Relaxed crystal structures

Ra2LaBiO6 (C2/m), relaxed in r2SCAN:
{"group": "C2/m", "cell": {"a": 10.877, "b": 6.279, "c": 6.319, "beta": 125.32}, "sites": [["Ra", "4i", 0.249, 0, 0.7464], ["La", "2a", 0, 0, 0], ["Bi", "2d", 0, 0.5, 0.5], ["O", "4i", 0.2645, 0, 0.2157], ["O", "8j", 0.0258, 0.2627, 0.2912]]}

Ra2BiPaO6 (C2/m), relaxed in r2SCAN:
{"group": "C2/m", "cell": {"a": 10.965, "b": 6.326, "c": 6.389, "beta": 125.52}, "sites": [["Ra", "4i", 0.2498, 0, 0.7439], ["Bi", "2a", 0, 0, 0], ["Pa", "2d", 0, 0.5, 0.5], ["O", "4i", 0.261, 0, 0.1922], ["O", "8j", 0.0379, 0.2593, 0.2991]]}

Cs2BiNpO6 (Fm-3m), relaxed in r2SCAN:
{"group": "Fm-3m", "cell": {"a": 8.861}, "sites": [["Cs", "8c", 0.25, 0.25, 0.25], ["Bi", "4a", 0, 0, 0], ["Np", "4b", 0.5, 0.5, 0.5], ["O", "24e", 0.2706, 0, 0]]}

Fr2BiNpO6 (Fm-3m), relaxed in r2SCAN:
{"group": "Fm-3m", "cell": {"a": 8.94}, "sites": [["Fr", "8c", 0.25, 0.25, 0.25], ["Bi", "4a", 0, 0, 0], ["Np", "4b", 0.5, 0.5, 0.5], ["O", "24e", 0.272, 0, 0]]}

Ra2LaBiO6 (C2/m), relaxed in HSE06:
{"group": "C2/m", "cell": {"a": 10.829, "b": 6.254, "c": 6.293, "beta": 125.27}, "sites": [["Ra", "4i", 0.2488, 0, 0.7457], ["La", "2a", 0, 0, 0], ["Bi", "2d", 0, 0.5, 0.5], ["O", "4i", 0.2655, 0, 0.2143], ["O", "8j", 0.0273, 0.2634, 0.2935]]}
